Relaxed crystal structures

ScZnGa2 (P4/mmm), relaxed in r2SCAN:
{"group": "P4/mmm", "cell": {"a": 4.061, "c": 4.001}, "sites": [["Sc", "1a", 0, 0, 0], ["Zn", "1c", 0.5, 0.5, 0], ["Ga", "2e", 0, 0.5, 0.5]]}

ScZnGa2 (P4/mmm), relaxed in LDA:
{"group": "P4/mmm", "cell": {"a": 3.982, "c": 3.921}, "sites": [["Sc", "1a", 0, 0, 0], ["Zn", "1c", 0.5, 0.5, 0], ["Ga", "2e", 0, 0.5, 0.5]]}

ScTaGe (P4/nmm), relaxed in PBEsol:
{"group": "P4/nmm", "origin": 2, "cell": {"a": 3.888, "c": 7.337}, "sites": [["Sc", "2c", 0.25, 0.25, 0.3502], ["Ta", "2a", 0.75, 0.25, 0], ["Ge", "2c", 0.25, 0.25, 0.7333]]}

ScTaGe (P4/nmm), no spin, relaxed in r2SCAN:
{"group": "P4/nmm", "origin": 2, "cell": {"a": 3.923, "c": 7.372}, "sites": [["Sc", "2c", 0.25, 0.25, 0.3489], ["Ta", "2a", 0.75, 0.25, 0], ["Ge", "2c", 0.25, 0.25, 0.7338]]}

Sc4Rh2In5 (P2/m), relaxed in r2SCAN:
{"group": "P2/m", "cell": {"a": 7.555, "b": 3.307, "c": 9.329, "beta": 95.25}, "sites": [["Sc", "2m", 0.2939, 0, 0.5614], ["Sc", "2m", 0.3171, 0, 0.1515], ["Rh", "2n", 0.4186, 0.5, 0.3577], ["In", "1b", 0, 0.5, 0], ["In", "2n", 0.0395, 0.5, 0.3322], ["In", "2n", 0.3369, 0.5, 0.8557]]}

CaSc2Rh3 (P4/mmm), relaxed in r2SCAN:
{"group": "P4/mmm", "cell": {"a": 3.239, "c": 10.03}, "sites": [["Ca", "1a", 0, 0, 0], ["Sc", "2g", 0, 0, 0.3385], ["Rh", "1d", 0.5, 0.5, 0.5], ["Rh", "2h", 0.5, 0.5, 0.1931]]}
